Relaxed surfaces of Zr3Zn2O (P4132)

Miller indices refer to the conventional cell with roughly a = 7.3 Å. A slab's termination, or an adsorbate's site, needn't be the most stable one. Unless it was free, the lattice is the bulk crystal's, which may come from another functional.

A (221) slab (24 O, 48 Zn and 72 Zr atoms), relaxed in RPBE:
144
Lattice="10.4425 0 0 0 31.3274 0 0 0 22.3839" pbc="T T F"
Zr 0.8 31.096 7.596
Zn 9.734 11.79 7.915
Zn 4.486 27.407 7.861
O 5.285 31.219 7.88
Zr 5.464 7.869 8.242
Zr 0.227 23.533 8.244
O 1.377 5.036 8.34
O 6.549 20.78 8.333
O 7.936 3.076 8.539
Zr 9.631 4.466 8.513
O 2.607 18.717 8.522
Zr 4.312 20.112 8.55
Zr 6.545 1.372 8.592
Zr 2.039 11.453 8.625
Zr 1.295 16.964 8.615
Zn 7.898 24.271 8.633
Zr 7.308 27.139 8.552
Zn 8.651 30.17 8.618
Zr 1.783 2.947 8.664
Zn 2.668 8.581 8.671
Zn 3.235 14.495 8.653
Zn 10.427 28.115 8.688
Zr 3.468 0.303 8.76
Zr 3.567 5.635 8.806
Zn 5.165 12.42 8.774
Zr 6.974 18.783 8.816
Zr 8.794 21.316 8.802
Zn 5.198 24.976 8.795
Zr 6.55 4.919 8.944
Zn 8.508 7.252 8.885
Zn 10.428 9.266 8.864
Zr 8.538 15.933 8.877
Zn 3.243 22.958 8.86
Zr 2.257 25.743 8.896
Zn 2.504 28.861 8.896
Zr 7.507 10.023 8.954
Zn 7.792 13.111 9.047
Zr 1.297 20.584 8.966
Zr 9.632 1.613 9.204
O 6.51 16.611 9.224
Zr 4.442 17.284 9.163
Zr 5.816 29.681 9.302
O 1.332 0.882 9.42
Zr 0.495 13.977 9.479
Zr 0.934 6.628 9.839
Zn 4.483 10.1 9.818
Zr 6.119 22.348 9.763
Zn 9.719 25.795 9.792
Zn 4.495 2.999 9.948
O 5.238 6.557 10.037
Zn 9.684 18.657 10.018
O 0.015 22.173 10.074
Zr 5.702 14.805 10.429
O 1.27 12.151 10.649
O 6.493 27.87 10.553
Zr 0.471 30.457 10.571
Zr 4.313 27.183 10.719
Zr 9.544 11.443 10.799
Zn 7.84 31.276 10.939
Zr 7.504 2.957 10.963
Zr 6.476 8.153 11.043
Zn 2.59 15.615 10.967
Zr 2.194 18.584 10.953
Zn 3.367 21.367 11.038
Zr 1.262 23.807 11.021
Zn 8.651 5.692 11.079
Zr 3.414 12.706 11.1
Zr 8.65 28.371 11.075
Zn 5.275 0.677 11.224
Zn 0.054 3.674 11.16
Zr 1.749 9.979 11.228
O 7.81 9.991 11.226
Zn 10.402 16.34 11.168
Zn 5.18 19.339 11.215
O 2.589 25.688 11.158
Zr 6.97 25.699 11.156
Zr 3.429 7.307 11.309
Zn 8.589 14.312 11.346
Zr 8.635 22.973 11.283
Zr 1.255 27.526 11.341
Zn 3.429 29.986 11.305
Zr 2.283 1.394 11.421
Zn 2.619 4.403 11.445
Zr 6.483 11.871 11.363
Zr 7.415 17.095 11.431
Zn 7.811 20.064 11.417
Zr 4.323 24.235 11.585
Zr 9.534 8.496 11.665
O 6.491 23.528 11.735
Zr 5.692 5.222 11.813
O 1.272 7.809 11.831
Zr 0.481 20.874 11.955
O 5.236 13.505 12.31
O 0.016 29.121 12.347
Zn 9.716 1.352 12.436
Zn 4.463 17.022 12.366
Zr 6.155 29.051 12.545
Zn 4.498 9.883 12.592
Zr 0.898 13.331 12.621
Zn 9.704 25.579 12.566
Zr 5.717 21.701 12.905
O 6.554 3.469 12.964
Zr 0.594 5.997 13.082
Zr 4.411 2.738 13.18
Zr 9.663 18.394 13.22
O 1.289 19.068 13.16
Zn 2.571 22.568 13.337
Zr 6.518 15.095 13.418
Zr 2.286 25.655 13.43
Zr 1.329 30.759 13.44
Zn 7.726 6.817 13.488
Zr 7.479 9.935 13.488
Zn 8.464 12.72 13.524
Zr 3.316 19.746 13.507
Zn 5.206 26.413 13.52
Zn 3.287 28.426 13.499
Zr 8.689 4.048 13.624
Zn 10.419 10.703 13.588
Zr 3.572 14.363 13.582
Zr 1.752 16.896 13.568
Zn 10.387 23.258 13.61
Zr 8.788 30.044 13.578
Zr 7.004 1.404 13.719
Zn 5.206 7.563 13.696
Zn 8.456 21.183 13.731
Zn 7.889 27.097 13.713
O 2.715 1.275 13.845
Zr 1.323 2.979 13.792
Zn 3.429 5.509 13.766
Zr 2.087 8.54 13.832
Zn 2.677 11.408 13.751
Zr 9.533 15.567 13.834
Zr 6.516 18.714 13.769
Zr 7.26 24.226 13.759
O 7.828 16.962 13.862
Zr 4.41 31.212 13.871
O 6.598 30.642 14.044
Zr 5.448 12.145 14.14
O 1.327 14.898 14.051
Zr 0.243 27.809 14.141
O 0.064 4.459 14.504
Zn 9.708 8.271 14.523
Zn 4.513 23.889 14.469
Zr 6.021 4.582 14.788

A (221) slab with N added as an adsorbate (1 N, 24 O, 48 Zn and 72 Zr atoms), relaxed in RPBE with the first 86 atoms held:
145
Lattice="10.4425 0 0 0 31.3274 0 0 0 22.3839" pbc="T T F"
Zr 0.8 31.096 6.346
Zn 4.486 27.407 6.611
O 5.285 31.219 6.63
Zn 9.734 11.79 6.665
Zr 5.464 7.869 6.992
Zr 0.227 23.533 6.994
O 1.377 5.036 7.09
O 6.549 20.78 7.083
Zr 6.545 1.372 7.342
O 7.936 3.076 7.289
Zr 9.631 4.466 7.263
O 2.607 18.717 7.272
Zr 4.312 20.112 7.3
Zr 7.308 27.139 7.302
Zr 1.783 2.947 7.414
Zn 2.668 8.581 7.421
Zr 2.039 11.453 7.375
Zn 3.235 14.495 7.403
Zr 1.295 16.964 7.365
Zn 7.898 24.271 7.383
Zn 10.427 28.115 7.438
Zn 8.651 30.17 7.368
Zr 3.468 0.303 7.51
Zn 5.165 12.42 7.524
Zn 5.198 24.976 7.545
Zr 3.567 5.635 7.556
Zn 8.508 7.252 7.635
Zn 10.428 9.266 7.614
Zr 8.538 15.933 7.627
Zr 6.974 18.783 7.566
Zr 8.794 21.316 7.552
Zn 3.243 22.958 7.61
Zr 2.257 25.743 7.646
Zn 2.504 28.861 7.646
Zr 6.55 4.919 7.694
Zr 7.507 10.023 7.704
Zr 1.297 20.584 7.716
Zn 7.792 13.111 7.797
Zr 4.442 17.284 7.913
Zr 9.632 1.613 7.954
O 6.51 16.611 7.974
Zr 5.816 29.681 8.052
O 1.332 0.882 8.17
Zr 0.495 13.977 8.229
Zr 6.119 22.348 8.513
Zn 9.719 25.795 8.542
Zr 0.934 6.628 8.589
Zn 4.483 10.1 8.568
Zn 4.495 2.999 8.698
O 5.238 6.557 8.787
Zn 9.684 18.657 8.768
O 0.015 22.173 8.824
Zr 5.702 14.805 9.179
O 6.493 27.87 9.303
Zr 0.471 30.457 9.321
O 1.27 12.151 9.399
Zr 9.544 11.443 9.549
Zr 4.313 27.183 9.469
Zr 7.504 2.957 9.713
Zn 2.59 15.615 9.717
Zr 2.194 18.584 9.703
Zn 7.84 31.276 9.689
Zn 8.651 5.692 9.829
Zr 6.476 8.153 9.793
Zn 3.367 21.367 9.788
Zr 1.262 23.807 9.771
Zr 8.65 28.371 9.825
Zn 0.054 3.674 9.91
Zr 3.414 12.706 9.85
Zn 10.402 16.34 9.918
O 2.589 25.688 9.908
Zr 6.97 25.699 9.906
Zn 5.275 0.677 9.974
Zr 1.749 9.979 9.978
O 7.81 9.991 9.976
Zn 5.18 19.339 9.965
Zr 8.635 22.973 10.033
Zr 3.429 7.307 10.059
Zr 6.483 11.871 10.113
Zn 8.589 14.312 10.096
Zr 1.255 27.526 10.091
Zn 3.429 29.986 10.055
Zr 2.283 1.394 10.171
Zn 2.619 4.403 10.195
Zr 7.415 17.095 10.181
Zn 7.811 20.064 10.167
Zr 4.318 24.235 10.33
Zr 9.536 8.494 10.414
O 6.483 23.514 10.514
Zr 5.69 5.221 10.562
O 1.273 7.808 10.581
Zr 0.458 20.87 10.695
O 5.237 13.502 11.058
Zn 4.46 17.021 11.124
O 0.016 29.124 11.095
Zn 9.717 1.354 11.185
Zn 4.497 9.882 11.339
Zn 9.702 25.59 11.3
Zr 6.153 29.069 11.286
Zr 0.906 13.325 11.373
O 6.553 3.471 11.713
Zr 0.597 5.998 11.832
O 1.263 19.024 11.835
Zr 5.735 21.702 11.795
Zr 4.411 2.739 11.93
Zr 9.637 18.391 12
Zn 2.562 22.605 12.076
Zn 7.725 6.818 12.24
Zr 7.477 9.933 12.236
Zr 6.538 15.07 12.164
Zr 2.284 25.667 12.178
Zn 3.289 28.435 12.244
Zr 1.332 30.759 12.189
Zn 10.419 10.701 12.338
Zn 8.471 12.711 12.269
Zr 3.58 14.362 12.331
Zr 1.751 16.892 12.339
Zn 5.215 26.445 12.267
Zr 8.79 30.05 12.328
Zr 8.689 4.052 12.372
Zn 5.208 7.563 12.447
Zr 3.279 19.784 12.379
Zn 10.415 23.277 12.36
Zr 7.005 1.408 12.47
Zr 1.323 2.979 12.542
Zn 3.431 5.511 12.516
Zn 2.679 11.404 12.502
Zn 8.551 21.205 12.457
Zr 7.305 24.253 12.517
Zn 7.884 27.119 12.461
O 2.714 1.276 12.597
Zr 2.086 8.538 12.584
Zr 9.555 15.559 12.588
O 7.844 16.918 12.626
Zr 6.449 18.624 12.604
Zr 4.41 31.217 12.627
O 1.341 14.893 12.807
O 6.599 30.647 12.794
Zr 5.446 12.142 12.891
Zr 0.229 27.812 12.89
N 5.151 20.125 13.067
Zn 4.515 24.025 13.198
O 0.064 4.46 13.254
Zn 9.708 8.271 13.271
Zr 6.022 4.581 13.539

A (221) slab with N added as an adsorbate (1 N, 24 O, 48 Zn and 72 Zr atoms), relaxed in RPBE with the first 86 atoms held:
145
Lattice="10.4425 0 0 0 31.3274 0 0 0 22.3839" pbc="T T F"
Zr 0.8 31.096 6.346
Zn 4.486 27.407 6.611
O 5.285 31.219 6.63
Zn 9.734 11.79 6.665
Zr 5.464 7.869 6.992
Zr 0.227 23.533 6.994
O 1.377 5.036 7.09
O 6.549 20.78 7.083
Zr 6.545 1.372 7.342
O 7.936 3.076 7.289
Zr 9.631 4.466 7.263
O 2.607 18.717 7.272
Zr 4.312 20.112 7.3
Zr 7.308 27.139 7.302
Zr 1.783 2.947 7.414
Zn 2.668 8.581 7.421
Zr 2.039 11.453 7.375
Zn 3.235 14.495 7.403
Zr 1.295 16.964 7.365
Zn 7.898 24.271 7.383
Zn 10.427 28.115 7.438
Zn 8.651 30.17 7.368
Zr 3.468 0.303 7.51
Zn 5.165 12.42 7.524
Zn 5.198 24.976 7.545
Zr 3.567 5.635 7.556
Zn 8.508 7.252 7.635
Zn 10.428 9.266 7.614
Zr 8.538 15.933 7.627
Zr 6.974 18.783 7.566
Zr 8.794 21.316 7.552
Zn 3.243 22.958 7.61
Zr 2.257 25.743 7.646
Zn 2.504 28.861 7.646
Zr 6.55 4.919 7.694
Zr 7.507 10.023 7.704
Zr 1.297 20.584 7.716
Zn 7.792 13.111 7.797
Zr 4.442 17.284 7.913
Zr 9.632 1.613 7.954
O 6.51 16.611 7.974
Zr 5.816 29.681 8.052
O 1.332 0.882 8.17
Zr 0.495 13.977 8.229
Zr 6.119 22.348 8.513
Zn 9.719 25.795 8.542
Zr 0.934 6.628 8.589
Zn 4.483 10.1 8.568
Zn 4.495 2.999 8.698
O 5.238 6.557 8.787
Zn 9.684 18.657 8.768
O 0.015 22.173 8.824
Zr 5.702 14.805 9.179
O 6.493 27.87 9.303
Zr 0.471 30.457 9.321
O 1.27 12.151 9.399
Zr 9.544 11.443 9.549
Zr 4.313 27.183 9.469
Zr 7.504 2.957 9.713
Zn 2.59 15.615 9.717
Zr 2.194 18.584 9.703
Zn 7.84 31.276 9.689
Zn 8.651 5.692 9.829
Zr 6.476 8.153 9.793
Zn 3.367 21.367 9.788
Zr 1.262 23.807 9.771
Zr 8.65 28.371 9.825
Zn 0.054 3.674 9.91
Zr 3.414 12.706 9.85
Zn 10.402 16.34 9.918
O 2.589 25.688 9.908
Zr 6.97 25.699 9.906
Zn 5.275 0.677 9.974
Zr 1.749 9.979 9.978
O 7.81 9.991 9.976
Zn 5.18 19.339 9.965
Zr 8.635 22.973 10.033
Zr 3.429 7.307 10.059
Zr 6.483 11.871 10.113
Zn 8.589 14.312 10.096
Zr 1.255 27.526 10.091
Zn 3.429 29.986 10.055
Zr 2.283 1.394 10.171
Zn 2.619 4.403 10.195
Zr 7.415 17.095 10.181
Zn 7.811 20.064 10.167
Zr 4.323 24.233 10.334
Zr 9.545 8.505 10.418
O 6.491 23.528 10.484
Zr 5.706 5.252 10.626
O 1.278 7.806 10.583
Zr 0.479 20.873 10.704
O 5.238 13.508 11.061
Zn 4.464 17.023 11.116
O 0.036 29.111 11.099
Zn 9.752 1.345 11.171
Zn 4.489 9.92 11.323
Zn 9.703 25.574 11.308
Zr 6.137 29.066 11.296
Zr 0.898 13.335 11.37
O 6.546 3.442 11.694
Zr 5.718 21.7 11.656
Zr 4.357 2.738 11.818
Zr 0.596 6 11.836
O 1.29 19.071 11.912
Zr 9.664 18.393 11.969
Zn 2.571 22.571 12.087
Zn 7.746 6.854 12.211
Zr 7.485 9.954 12.235
Zr 6.519 15.097 12.168
Zr 2.296 25.662 12.176
Zr 1.406 30.711 12.191
Zn 10.428 10.711 12.343
Zn 8.468 12.728 12.274
Zr 3.572 14.365 12.332
Zr 1.755 16.901 12.318
Zr 3.318 19.751 12.254
Zn 5.205 26.414 12.267
Zn 3.32 28.452 12.255
Zr 8.821 30.005 12.338
Zr 7.077 1.36 12.431
Zr 8.668 4.061 12.397
Zn 5.193 7.612 12.404
Zn 10.387 23.26 12.361
Zn 7.885 27.098 12.446
Zr 1.313 2.976 12.542
Zn 3.459 5.491 12.536
Zn 2.674 11.418 12.508
Zr 6.517 18.715 12.519
Zn 8.456 21.186 12.482
Zr 7.258 24.227 12.508
O 2.674 1.263 12.559
Zr 2.082 8.552 12.58
Zr 9.535 15.569 12.583
O 7.827 16.962 12.612
Zr 4.528 0.036 12.811
O 1.328 14.904 12.799
O 6.673 30.588 12.793
Zr 5.449 12.151 12.892
Zr 0.251 27.781 12.897
Zn 4.515 23.89 13.221
O 0.052 4.461 13.256
Zn 9.714 8.287 13.274
N 5.395 1.925 13.689
Zr 5.859 3.929 13.748

A (221) slab with N added as an adsorbate (1 N, 24 O, 48 Zn and 72 Zr atoms), relaxed in RPBE with the first 86 atoms held:
145
Lattice="10.4425 0 0 0 31.3274 0 0 0 22.3839" pbc="T T F"
Zr 0.8 31.096 6.346
Zn 4.486 27.407 6.611
O 5.285 31.219 6.63
Zn 9.734 11.79 6.665
Zr 5.464 7.869 6.992
Zr 0.227 23.533 6.994
O 1.377 5.036 7.09
O 6.549 20.78 7.083
Zr 6.545 1.372 7.342
O 7.936 3.076 7.289
Zr 9.631 4.466 7.263
O 2.607 18.717 7.272
Zr 4.312 20.112 7.3
Zr 7.308 27.139 7.302
Zr 1.783 2.947 7.414
Zn 2.668 8.581 7.421
Zr 2.039 11.453 7.375
Zn 3.235 14.495 7.403
Zr 1.295 16.964 7.365
Zn 7.898 24.271 7.383
Zn 10.427 28.115 7.438
Zn 8.651 30.17 7.368
Zr 3.468 0.303 7.51
Zn 5.165 12.42 7.524
Zn 5.198 24.976 7.545
Zr 3.567 5.635 7.556
Zn 8.508 7.252 7.635
Zn 10.428 9.266 7.614
Zr 8.538 15.933 7.627
Zr 6.974 18.783 7.566
Zr 8.794 21.316 7.552
Zn 3.243 22.958 7.61
Zr 2.257 25.743 7.646
Zn 2.504 28.861 7.646
Zr 6.55 4.919 7.694
Zr 7.507 10.023 7.704
Zr 1.297 20.584 7.716
Zn 7.792 13.111 7.797
Zr 4.442 17.284 7.913
Zr 9.632 1.613 7.954
O 6.51 16.611 7.974
Zr 5.816 29.681 8.052
O 1.332 0.882 8.17
Zr 0.495 13.977 8.229
Zr 6.119 22.348 8.513
Zn 9.719 25.795 8.542
Zr 0.934 6.628 8.589
Zn 4.483 10.1 8.568
Zn 4.495 2.999 8.698
O 5.238 6.557 8.787
Zn 9.684 18.657 8.768
O 0.015 22.173 8.824
Zr 5.702 14.805 9.179
O 6.493 27.87 9.303
Zr 0.471 30.457 9.321
O 1.27 12.151 9.399
Zr 9.544 11.443 9.549
Zr 4.313 27.183 9.469
Zr 7.504 2.957 9.713
Zn 2.59 15.615 9.717
Zr 2.194 18.584 9.703
Zn 7.84 31.276 9.689
Zn 8.651 5.692 9.829
Zr 6.476 8.153 9.793
Zn 3.367 21.367 9.788
Zr 1.262 23.807 9.771
Zr 8.65 28.371 9.825
Zn 0.054 3.674 9.91
Zr 3.414 12.706 9.85
Zn 10.402 16.34 9.918
O 2.589 25.688 9.908
Zr 6.97 25.699 9.906
Zn 5.275 0.677 9.974
Zr 1.749 9.979 9.978
O 7.81 9.991 9.976
Zn 5.18 19.339 9.965
Zr 8.635 22.973 10.033
Zr 3.429 7.307 10.059
Zr 6.483 11.871 10.113
Zn 8.589 14.312 10.096
Zr 1.255 27.526 10.091
Zn 3.429 29.986 10.055
Zr 2.283 1.394 10.171
Zn 2.619 4.403 10.195
Zr 7.415 17.095 10.181
Zn 7.811 20.064 10.167
Zr 9.537 8.5 10.417
Zr 4.312 24.206 10.364
O 6.475 23.493 10.494
Zr 5.689 5.222 10.563
O 1.273 7.813 10.583
Zr 0.441 20.86 10.7
Zn 4.47 16.817 10.789
O 5.243 13.464 11.055
O 0.016 29.122 11.099
Zn 9.716 1.352 11.188
Zn 4.482 9.885 11.334
Zn 9.69 25.618 11.269
Zr 6.148 29.043 11.298
Zr 0.907 13.446 11.38
O 6.553 3.47 11.713
Zr 5.912 21.582 11.659
Zr 0.596 6.004 11.834
Zr 4.411 2.74 11.93
N 1.341 19.099 11.876
Zr 9.716 18.475 12.025
Zn 2.419 22.733 12.136
Zn 7.723 6.823 12.239
Zr 7.479 9.954 12.235
Zr 6.557 15.008 12.153
Zr 2.309 25.688 12.179
Zn 3.292 28.44 12.248
Zr 1.329 30.76 12.19
Zn 10.425 10.739 12.328
Zn 8.512 12.747 12.278
Zr 3.609 14.361 12.31
Zn 5.216 26.377 12.257
Zr 8.784 30.042 12.327
Zr 8.688 4.055 12.372
Zn 5.204 7.574 12.448
Zr 3.159 20.037 12.377
Zn 10.368 23.389 12.38
Zr 7.006 1.406 12.469
Zr 1.322 2.979 12.541
Zn 3.431 5.516 12.518
Zn 2.644 11.443 12.496
Zn 8.612 21.336 12.504
Zr 7.261 24.21 12.521
Zn 7.882 27.098 12.462
O 2.714 1.278 12.598
Zr 2.088 8.551 12.585
Zr 9.618 15.739 12.567
O 7.614 16.94 12.632
Zr 2.098 17.146 12.563
Zr 4.412 31.218 12.622
Zr 5.751 18.187 12.723
O 1.407 15.109 12.778
O 6.598 30.641 12.792
Zr 5.432 12.106 12.9
Zr 0.234 27.802 12.891
Zn 4.539 23.636 13.221
O 0.065 4.463 13.251
Zn 9.711 8.291 13.272
Zr 6.02 4.583 13.539
O 3.759 18.367 13.479

A (221) slab with H added as an adsorbate (1 H, 24 O, 48 Zn and 72 Zr atoms), relaxed in RPBE with the first 86 atoms held:
145
Lattice="10.4425 0 0 0 31.3274 0 0 0 22.3839" pbc="T T F"
Zr 0.8 31.096 6.346
Zn 4.486 27.407 6.611
O 5.285 31.219 6.63
Zn 9.734 11.79 6.665
Zr 5.464 7.869 6.992
Zr 0.227 23.533 6.994
O 1.377 5.036 7.09
O 6.549 20.78 7.083
Zr 6.545 1.372 7.342
O 7.936 3.076 7.289
Zr 9.631 4.466 7.263
O 2.607 18.717 7.272
Zr 4.312 20.112 7.3
Zr 7.308 27.139 7.302
Zr 1.783 2.947 7.414
Zn 2.668 8.581 7.421
Zr 2.039 11.453 7.375
Zn 3.235 14.495 7.403
Zr 1.295 16.964 7.365
Zn 7.898 24.271 7.383
Zn 10.427 28.115 7.438
Zn 8.651 30.17 7.368
Zr 3.468 0.303 7.51
Zn 5.165 12.42 7.524
Zn 5.198 24.976 7.545
Zr 3.567 5.635 7.556
Zn 8.508 7.252 7.635
Zn 10.428 9.266 7.614
Zr 8.538 15.933 7.627
Zr 6.974 18.783 7.566
Zr 8.794 21.316 7.552
Zn 3.243 22.958 7.61
Zr 2.257 25.743 7.646
Zn 2.504 28.861 7.646
Zr 6.55 4.919 7.694
Zr 7.507 10.023 7.704
Zr 1.297 20.584 7.716
Zn 7.792 13.111 7.797
Zr 4.442 17.284 7.913
Zr 9.632 1.613 7.954
O 6.51 16.611 7.974
Zr 5.816 29.681 8.052
O 1.332 0.882 8.17
Zr 0.495 13.977 8.229
Zr 6.119 22.348 8.513
Zn 9.719 25.795 8.542
Zr 0.934 6.628 8.589
Zn 4.483 10.1 8.568
Zn 4.495 2.999 8.698
O 5.238 6.557 8.787
Zn 9.684 18.657 8.768
O 0.015 22.173 8.824
Zr 5.702 14.805 9.179
O 6.493 27.87 9.303
Zr 0.471 30.457 9.321
O 1.27 12.151 9.399
Zr 9.544 11.443 9.549
Zr 4.313 27.183 9.469
Zr 7.504 2.957 9.713
Zn 2.59 15.615 9.717
Zr 2.194 18.584 9.703
Zn 7.84 31.276 9.689
Zn 8.651 5.692 9.829
Zr 6.476 8.153 9.793
Zn 3.367 21.367 9.788
Zr 1.262 23.807 9.771
Zr 8.65 28.371 9.825
Zn 0.054 3.674 9.91
Zr 3.414 12.706 9.85
Zn 10.402 16.34 9.918
O 2.589 25.688 9.908
Zr 6.97 25.699 9.906
Zn 5.275 0.677 9.974
Zr 1.749 9.979 9.978
O 7.81 9.991 9.976
Zn 5.18 19.339 9.965
Zr 8.635 22.973 10.033
Zr 3.429 7.307 10.059
Zr 6.483 11.871 10.113
Zn 8.589 14.312 10.096
Zr 1.255 27.526 10.091
Zn 3.429 29.986 10.055
Zr 2.283 1.394 10.171
Zn 2.619 4.403 10.195
Zr 7.415 17.095 10.181
Zn 7.811 20.064 10.167
Zr 4.327 24.227 10.332
Zr 9.535 8.495 10.414
O 6.487 23.52 10.482
Zr 5.69 5.222 10.563
O 1.273 7.808 10.581
Zr 0.49 20.88 10.71
O 5.237 13.506 11.06
Zn 4.462 17.025 11.108
O 0.016 29.123 11.096
Zn 9.717 1.353 11.186
Zn 4.498 9.884 11.34
Zn 9.702 25.581 11.312
Zr 6.154 29.056 11.291
Zr 0.898 13.328 11.371
O 6.553 3.47 11.713
Zr 5.699 21.693 11.72
Zr 0.596 5.998 11.832
Zr 4.411 2.739 11.93
O 1.275 19.071 11.896
Zr 9.647 18.409 11.976
Zn 2.583 22.576 12.089
Zn 7.725 6.817 12.24
Zr 7.477 9.936 12.237
Zr 6.526 15.09 12.164
Zr 2.295 25.656 12.177
Zn 3.287 28.43 12.246
Zr 1.33 30.758 12.19
Zn 10.418 10.704 12.34
Zn 8.466 12.72 12.275
Zr 3.574 14.371 12.326
Zr 1.744 16.908 12.322
Zr 3.329 19.715 12.254
Zn 5.209 26.416 12.267
Zr 8.788 30.048 12.326
Zr 8.688 4.05 12.371
Zn 5.208 7.564 12.446
Zn 10.389 23.265 12.359
Zr 7.004 1.406 12.47
Zr 1.324 2.978 12.542
Zn 3.43 5.511 12.517
Zn 2.679 11.406 12.499
Zr 6.488 18.701 12.527
Zn 8.469 21.196 12.473
Zr 7.261 24.222 12.508
Zn 7.885 27.099 12.464
O 2.715 1.274 12.596
Zr 2.087 8.54 12.583
Zr 9.542 15.568 12.588
O 7.846 16.97 12.587
Zr 4.411 31.214 12.623
O 1.332 14.901 12.795
O 6.6 30.641 12.792
Zr 5.448 12.148 12.89
Zr 0.232 27.808 12.887
H 5.175 20.228 13.138
Zn 4.516 23.934 13.23
O 0.063 4.457 13.255
Zn 9.708 8.273 13.271
Zr 6.022 4.58 13.539

A (221) slab with H added as an adsorbate (1 H, 24 O, 48 Zn and 72 Zr atoms), relaxed in RPBE with the first 86 atoms held:
145
Lattice="10.4425 0 0 0 31.3274 0 0 0 22.3839" pbc="T T F"
Zr 0.8 31.096 6.346
Zn 4.486 27.407 6.611
O 5.285 31.219 6.63
Zn 9.734 11.79 6.665
Zr 5.464 7.869 6.992
Zr 0.227 23.533 6.994
O 1.377 5.036 7.09
O 6.549 20.78 7.083
Zr 6.545 1.372 7.342
O 7.936 3.076 7.289
Zr 9.631 4.466 7.263
O 2.607 18.717 7.272
Zr 4.312 20.112 7.3
Zr 7.308 27.139 7.302
Zr 1.783 2.947 7.414
Zn 2.668 8.581 7.421
Zr 2.039 11.453 7.375
Zn 3.235 14.495 7.403
Zr 1.295 16.964 7.365
Zn 7.898 24.271 7.383
Zn 10.427 28.115 7.438
Zn 8.651 30.17 7.368
Zr 3.468 0.303 7.51
Zn 5.165 12.42 7.524
Zn 5.198 24.976 7.545
Zr 3.567 5.635 7.556
Zn 8.508 7.252 7.635
Zn 10.428 9.266 7.614
Zr 8.538 15.933 7.627
Zr 6.974 18.783 7.566
Zr 8.794 21.316 7.552
Zn 3.243 22.958 7.61
Zr 2.257 25.743 7.646
Zn 2.504 28.861 7.646
Zr 6.55 4.919 7.694
Zr 7.507 10.023 7.704
Zr 1.297 20.584 7.716
Zn 7.792 13.111 7.797
Zr 4.442 17.284 7.913
Zr 9.632 1.613 7.954
O 6.51 16.611 7.974
Zr 5.816 29.681 8.052
O 1.332 0.882 8.17
Zr 0.495 13.977 8.229
Zr 6.119 22.348 8.513
Zn 9.719 25.795 8.542
Zr 0.934 6.628 8.589
Zn 4.483 10.1 8.568
Zn 4.495 2.999 8.698
O 5.238 6.557 8.787
Zn 9.684 18.657 8.768
O 0.015 22.173 8.824
Zr 5.702 14.805 9.179
O 6.493 27.87 9.303
Zr 0.471 30.457 9.321
O 1.27 12.151 9.399
Zr 9.544 11.443 9.549
Zr 4.313 27.183 9.469
Zr 7.504 2.957 9.713
Zn 2.59 15.615 9.717
Zr 2.194 18.584 9.703
Zn 7.84 31.276 9.689
Zn 8.651 5.692 9.829
Zr 6.476 8.153 9.793
Zn 3.367 21.367 9.788
Zr 1.262 23.807 9.771
Zr 8.65 28.371 9.825
Zn 0.054 3.674 9.91
Zr 3.414 12.706 9.85
Zn 10.402 16.34 9.918
O 2.589 25.688 9.908
Zr 6.97 25.699 9.906
Zn 5.275 0.677 9.974
Zr 1.749 9.979 9.978
O 7.81 9.991 9.976
Zn 5.18 19.339 9.965
Zr 8.635 22.973 10.033
Zr 3.429 7.307 10.059
Zr 6.483 11.871 10.113
Zn 8.589 14.312 10.096
Zr 1.255 27.526 10.091
Zn 3.429 29.986 10.055
Zr 2.283 1.394 10.171
Zn 2.619 4.403 10.195
Zr 7.415 17.095 10.181
Zn 7.811 20.064 10.167
Zr 4.322 24.234 10.334
Zr 9.535 8.496 10.413
O 6.491 23.529 10.485
Zr 5.683 5.225 10.559
O 1.272 7.811 10.581
Zr 0.479 20.873 10.704
O 5.237 13.505 11.06
Zn 4.463 17.022 11.116
O 0.016 29.12 11.096
Zn 9.71 1.344 11.185
Zn 4.498 9.879 11.343
Zn 9.703 25.579 11.317
Zr 6.149 29.05 11.29
Zr 0.898 13.331 11.37
O 6.562 3.483 11.709
Zr 5.717 21.701 11.652
Zr 0.597 6.011 11.846
Zr 4.422 2.741 11.924
O 1.289 19.069 11.911
Zr 9.663 18.392 11.97
Zn 2.571 22.569 12.086
Zn 7.743 6.816 12.226
Zr 7.472 9.935 12.238
Zr 6.519 15.093 12.167
Zr 2.287 25.656 12.18
Zn 3.287 28.426 12.249
Zr 1.326 30.757 12.185
Zn 10.417 10.707 12.339
Zn 8.464 12.72 12.277
Zr 3.571 14.363 12.331
Zr 1.754 16.899 12.32
Zr 3.316 19.748 12.255
Zn 5.206 26.413 12.27
Zr 8.785 30.047 12.32
Zr 8.696 4.024 12.366
Zn 10.386 23.258 12.361
Zr 6.998 1.405 12.53
Zr 1.33 2.987 12.537
Zn 3.423 5.51 12.521
Zn 5.214 7.554 12.452
Zn 2.676 11.405 12.496
Zr 6.518 18.715 12.52
Zn 8.456 21.185 12.483
Zr 7.263 24.225 12.51
Zn 7.888 27.1 12.463
O 2.712 1.279 12.592
Zr 2.092 8.526 12.582
Zr 9.534 15.567 12.582
O 7.826 16.959 12.61
Zr 4.397 31.215 12.622
O 1.327 14.901 12.799
O 6.59 30.646 12.786
Zr 5.449 12.146 12.89
Zr 0.243 27.809 12.892
Zn 4.515 23.888 13.218
O 0.074 4.465 13.253
Zn 9.709 8.29 13.269
Zr 6.044 4.61 13.516
H 7.524 3.038 13.902
